Relaxed structures: Fm-3m CaF2(110) on P42/mnm SnO2(110)

3 cells of CaF2(110) on 3 of SnO2(110), with [1-1-2] along [1-10]; the film is strained by +2.3% and +1.1% in the plane and −1.5% along its normal. The learned potential PET-MAD placed the film on the substrate, for up to three pairs of terminations. DFT then relaxed up to 6 Å on each side of the interface, with the rest of the substrate held and the rest of the film rigid, and the same atoms of each slab alone.

The interface (30 Ca, 60 F, 72 O and 36 Sn atoms), relaxed in r2SCAN+rVV10:
198
Lattice="0 6.7203 0 -9.6145 0 0 0 0 51.84" pbc="T T F"
O -6.411 0 6.678
O -3.206 0 6.678
O -0.001 0 6.678
O -8.013 4.6 7.848
O -4.808 4.6 7.848
O -1.603 4.6 7.848
Sn -8.012 6.716 7.843
Sn -4.808 6.716 7.843
Sn -1.603 6.716 7.843
O -8.012 2.111 7.851
O -4.807 2.111 7.851
O -1.602 2.111 7.851
Sn -6.411 3.356 8.114
Sn -3.206 3.356 8.114
Sn -0.001 3.356 8.114
O -9.613 6.716 9.291
O -6.408 6.716 9.291
O -3.203 6.716 9.291
O -6.41 3.359 10.107
O -3.205 3.359 10.107
O -0.001 3.359 10.107
Sn -6.41 6.718 11.337
Sn -3.205 6.718 11.337
Sn 0 6.718 11.337
O -8.012 1.313 11.384
O -4.807 1.313 11.384
O -1.602 1.313 11.384
Sn -8.012 3.358 11.427
Sn -4.808 3.358 11.427
Sn -1.603 3.358 11.427
O -8.012 5.403 11.385
O -4.807 5.403 11.385
O -1.603 5.403 11.385
O -6.41 3.36 12.683
O -3.205 3.36 12.683
O 0 3.36 12.683
O -6.41 0 13.431
O -3.205 0 13.431
O 0 0 13.431
Sn -8.012 0 14.737
Sn -4.807 0 14.737
Sn -1.602 0 14.737
O -8.012 2.054 14.737
O -4.807 2.054 14.737
O -1.602 2.054 14.737
Sn -6.41 3.36 14.737
Sn -3.205 3.36 14.737
Sn 0 3.36 14.737
O -8.012 4.666 14.737
O -4.807 4.666 14.737
O -1.602 4.666 14.737
O -6.41 0 16.043
O -3.205 0 16.043
O 0 0 16.043
O -6.41 3.36 16.791
O -3.205 3.36 16.791
O 0 3.36 16.791
Sn -6.41 0 18.098
Sn -3.205 0 18.098
Sn 0 0 18.098
O -8.012 1.306 18.098
O -4.807 1.306 18.098
O -1.602 1.306 18.098
Sn -8.012 3.36 18.098
Sn -4.807 3.36 18.098
Sn -1.602 3.36 18.098
O -8.012 5.414 18.098
O -4.807 5.414 18.098
O -1.602 5.414 18.098
O -6.41 3.36 19.404
O -3.205 3.36 19.404
O 0 3.36 19.404
O -6.41 0 20.151
O -3.205 0 20.151
O 0 0 20.151
Sn -8.023 0.001 21.42
O -4.799 4.67 21.446
O -1.612 4.677 21.441
Sn -4.788 6.717 21.416
Sn -1.609 0.003 21.46
O -4.795 2.048 21.453
O -1.608 2.048 21.452
O -8.019 2.051 21.461
Sn -6.404 3.357 21.451
Sn -3.202 3.362 21.5
Sn -0.009 3.367 21.471
O -8.011 4.67 21.458
O -6.391 0.007 22.688
O -3.214 0.001 22.796
O -0.006 6.7 22.762
O -6.379 3.356 23.479
O -0.051 3.387 23.509
O -3.194 3.381 23.568
Sn -6.408 0.02 24.657
Sn -9.589 0.011 24.8
O -7.971 1.291 24.752
Sn -8.026 3.364 24.776
O -7.966 5.459 24.83
O -1.599 1.269 24.898
Sn -4.822 3.397 24.893
O -4.836 5.468 24.885
Sn -3.206 6.719 24.854
O -4.85 1.282 25.023
Sn -1.597 3.341 25.016
O -1.594 5.441 25.046
O -9.519 3.347 26.136
O -6.475 3.425 26.07
O -3.267 3.272 26.202
F -9.317 0.09 26.798
F -3.304 6.678 26.933
Ca -4.236 1.987 28.043
Ca -7.508 3.654 28.106
F -6.639 1.532 28.188
Ca -1.288 6.269 28.181
F -2.009 1.659 28.396
F -5.22 3.96 28.372
F -9.562 4.531 28.706
F -4.904 0.547 29.898
F -0.175 0.507 29.939
F -2.184 5.218 29.933
Ca -7.462 0.592 30.05
Ca -1.076 2.927 29.959
F -6.863 5.128 29.965
F -8.302 2.713 30.081
F -3.498 2.93 30.114
Ca -4.453 5.041 30.121
F -6.644 1.68 31.882
Ca -4.275 1.704 31.884
F -1.861 1.71 31.86
F -5.212 3.95 31.937
Ca -7.569 3.968 31.896
F -0.341 4.011 31.873
F -8.332 6.197 31.946
Ca -1.111 6.222 31.867
F -3.521 6.21 31.966
Ca -7.524 0.601 33.787
F -5.13 0.593 33.788
F -0.304 0.61 33.788
F -8.334 2.833 33.788
F -3.509 2.85 33.788
Ca -1.115 2.841 33.787
F -6.713 5.09 33.788
Ca -4.319 5.081 33.787
F -1.925 5.073 33.788
F -6.713 1.73 35.677
Ca -4.319 1.721 35.677
F -1.925 1.713 35.677
Ca -7.524 3.961 35.677
F -5.13 3.953 35.677
F -0.304 3.97 35.677
F -8.334 6.193 35.677
F -3.509 6.21 35.677
Ca -1.115 6.201 35.677
Ca -7.524 0.601 37.566
F -5.13 0.593 37.566
F -0.304 0.61 37.566
F -8.334 2.833 37.566
F -3.509 2.85 37.566
Ca -1.115 2.841 37.566
F -6.713 5.09 37.566
Ca -4.319 5.081 37.566
F -1.925 5.073 37.566
F -6.713 1.73 39.456
Ca -4.319 1.721 39.456
F -1.925 1.713 39.456
Ca -7.524 3.961 39.456
F -5.13 3.953 39.456
F -0.304 3.97 39.456
F -8.334 6.193 39.456
F -3.509 6.21 39.456
Ca -1.115 6.201 39.456
Ca -7.524 0.6 41.316
Ca -1.115 2.841 41.316
Ca -4.32 5.081 41.316
F -5.127 0.594 41.354
F -0.303 0.609 41.355
F -8.332 2.834 41.354
F -3.508 2.849 41.355
F -6.713 5.089 41.355
F -1.922 5.074 41.354
F -6.707 1.734 43.208
F -1.928 1.702 43.209
F -5.133 3.942 43.209
F -0.297 3.974 43.208
F -8.338 6.183 43.209
F -3.502 6.214 43.208
Ca -4.318 1.718 43.318
Ca -7.523 3.958 43.318
Ca -1.113 6.198 43.318
Ca -7.523 0.597 44.952
Ca -1.113 2.837 44.952
Ca -4.318 5.077 44.952
F -5.176 0.527 45.13
F -0.253 0.669 45.138
F -8.381 2.767 45.13
F -3.458 2.909 45.138
F -1.972 5.007 45.13
F -6.663 5.149 45.138

The strained slab of Fm-3m CaF2(110) alone (30 Ca and 60 F atoms), relaxed in r2SCAN+rVV10:
90
Lattice="0 6.7203 0 -9.6145 0 0 0 0 30.24" pbc="T T F"
F -1.966 1.655 6.625
F -6.663 1.789 6.624
F -5.171 3.896 6.625
F -0.253 4.029 6.624
F -8.376 6.136 6.626
F -3.458 6.269 6.624
Ca -4.315 1.723 6.787
Ca -7.519 3.962 6.787
Ca -1.11 6.203 6.787
Ca -7.52 0.603 8.433
Ca -1.11 2.843 8.433
Ca -4.315 5.083 8.433
F -5.129 0.588 8.536
F -0.296 0.618 8.536
F -8.334 2.828 8.536
F -3.5 2.858 8.536
F -6.705 5.098 8.536
F -1.924 5.069 8.536
F -6.71 1.731 10.392
Ca -4.315 1.723 10.427
F -1.921 1.716 10.392
Ca -7.52 3.963 10.427
F -5.125 3.956 10.392
F -0.3 3.971 10.392
F -8.33 6.197 10.392
F -3.505 6.211 10.392
Ca -1.111 6.204 10.427
Ca -7.521 0.604 12.286
F -5.126 0.596 12.286
F -0.3 0.613 12.286
F -8.331 2.836 12.286
Ca -1.111 2.844 12.286
F -3.505 2.853 12.286
F -6.71 5.093 12.286
Ca -4.316 5.084 12.286
F -1.921 5.076 12.286
F -6.71 1.733 14.175
Ca -4.316 1.724 14.175
F -1.921 1.716 14.175
Ca -7.521 3.964 14.175
F -5.126 3.956 14.175
F -0.3 3.973 14.175
F -8.331 6.196 14.175
F -3.505 6.213 14.175
Ca -1.111 6.204 14.175
Ca -7.521 0.604 16.064
F -5.126 0.596 16.065
F -0.3 0.613 16.065
F -8.331 2.836 16.065
Ca -1.111 2.844 16.064
F -3.505 2.853 16.065
F -6.71 5.093 16.065
Ca -4.316 5.084 16.064
F -1.921 5.076 16.065
F -6.71 1.733 17.954
Ca -4.316 1.724 17.954
F -1.921 1.716 17.954
Ca -7.521 3.964 17.954
F -5.126 3.956 17.954
F -0.3 3.973 17.954
F -8.331 6.196 17.954
F -3.505 6.213 17.954
Ca -1.111 6.204 17.954
Ca -7.521 0.603 19.814
Ca -1.111 2.844 19.814
Ca -4.316 5.084 19.814
F -5.124 0.597 19.853
F -0.3 0.612 19.853
F -8.329 2.837 19.853
F -3.504 2.852 19.853
F -6.709 5.092 19.853
F -1.919 5.077 19.853
F -6.703 1.737 21.706
F -1.925 1.706 21.707
F -5.13 3.945 21.707
F -0.293 3.977 21.706
F -8.334 6.186 21.707
F -3.498 6.217 21.706
Ca -4.315 1.721 21.816
Ca -7.519 3.961 21.816
Ca -1.11 6.201 21.816
Ca -7.519 0.6 23.45
Ca -1.109 2.84 23.45
Ca -4.314 5.08 23.45
F -5.173 0.53 23.628
F -0.25 0.672 23.636
F -8.378 2.77 23.628
F -3.455 2.912 23.636
F -1.968 5.01 23.628
F -6.659 5.152 23.636
